Relaxed crystal structures

CaLaNi8C2 (P6/mmm), relaxed in r2SCAN:
{"group": "P6/mmm", "cell": {"a": 5.036, "c": 6.709}, "sites": [["Ca", "1a", 0, 0, 0], ["La", "1b", 0, 0, 0.5], ["Ni", "2d", "1/3", "2/3", 0.5], ["Ni", "6i", 0.5, 0, 0.1915], ["C", "2c", "1/3", "2/3", 0]]}

LaNi4Cu (P6/mmm), relaxed in r2SCAN:
{"group": "P6/mmm", "cell": {"a": 5.01, "c": 7.852}, "sites": [["La", "1a", 0, 0, 0], ["La", "1b", 0, 0, 0.5], ["Cu", "2c", "1/3", "2/3", 0], ["Ni", "2d", "1/3", "2/3", 0.5], ["Ni", "6i", 0.5, 0, 0.2537]]}

SrLaNi10 (P6/mmm), relaxed in r2SCAN:
{"group": "P6/mmm", "cell": {"a": 4.987, "c": 7.824}, "sites": [["Sr", "1a", 0, 0, 0], ["La", "1b", 0, 0, 0.5], ["Ni", "2c", "1/3", "2/3", 0], ["Ni", "2d", "1/3", "2/3", 0.5], ["Ni", "6i", 0.5, 0, 0.2495]]}

SrLaNi4Pt6 (P6/mmm), relaxed in r2SCAN:
{"group": "P6/mmm", "cell": {"a": 5.382, "c": 8.068}, "sites": [["Sr", "1a", 0, 0, 0], ["La", "1b", 0, 0, 0.5], ["Ni", "2c", "1/3", "2/3", 0], ["Ni", "2d", "1/3", "2/3", 0.5], ["Pt", "6i", 0.5, 0, 0.2504]]}

LaYCo10 (P6/mmm), relaxed in r2SCAN:
{"group": "P6/mmm", "cell": {"a": 5.059, "c": 7.744}, "sites": [["Y", "1a", 0, 0, 0], ["La", "1b", 0, 0, 0.5], ["Co", "2c", "1/3", "2/3", 0], ["Co", "2d", "1/3", "2/3", 0.5], ["Co", "6i", 0.5, 0, 0.2466]]}

CaLaCo4Zn6 (Cmmm), relaxed in r2SCAN:
{"group": "Cmmm", "cell": {"a": 5.325, "b": 9.046, "c": 7.951}, "sites": [["Ca", "2a", 0, 0, 0], ["La", "2d", 0, 0, 0.5], ["Co", "4i", 0, 0.3615, 0], ["Co", "4j", 0, 0.3157, 0.5], ["Zn", "4l", 0, 0.5, 0.2672], ["Zn", "8m", 0.25, 0.25, 0.2373]]}

CaLaNi4Zn6 (P6/mmm), no spin, relaxed in r2SCAN:
{"group": "P6/mmm", "cell": {"a": 5.238, "c": 7.943}, "sites": [["Ca", "1a", 0, 0, 0], ["La", "1b", 0, 0, 0.5], ["Ni", "2c", "1/3", "2/3", 0], ["Ni", "2d", "1/3", "2/3", 0.5], ["Zn", "6i", 0.5, 0, 0.2463]]}

CaLaNi10 (Immm), relaxed in r2SCAN:
{"group": "Immm", "cell": {"a": 4.922, "b": 8.521, "c": 7.827}, "sites": [["Ca", "2a", 0, 0, 0], ["La", "2c", 0.5, 0.5, 0], ["Ni", "4g", 0, 0.3306, 0], ["Ni", "4h", 0, 0.3356, 0.5], ["Ni", "4j", 0.5, 0, 0.2486], ["Ni", "8k", 0.25, 0.25, 0.25]]}

CaLaNi10 (P-4m2), relaxed in r2SCAN:
{"group": "P-4m2", "cell": {"a": 4.837, "c": 6.959}, "sites": [["Ca", "1a", 0, 0, 0], ["La", "1c", 0.5, 0.5, 0.5], ["Ni", "2g", 0, 0.5, 0.7798], ["Ni", "4j", 0.2416, 0, 0.6285], ["Ni", "4k", 0.7474, 0.5, 0.1216]]}
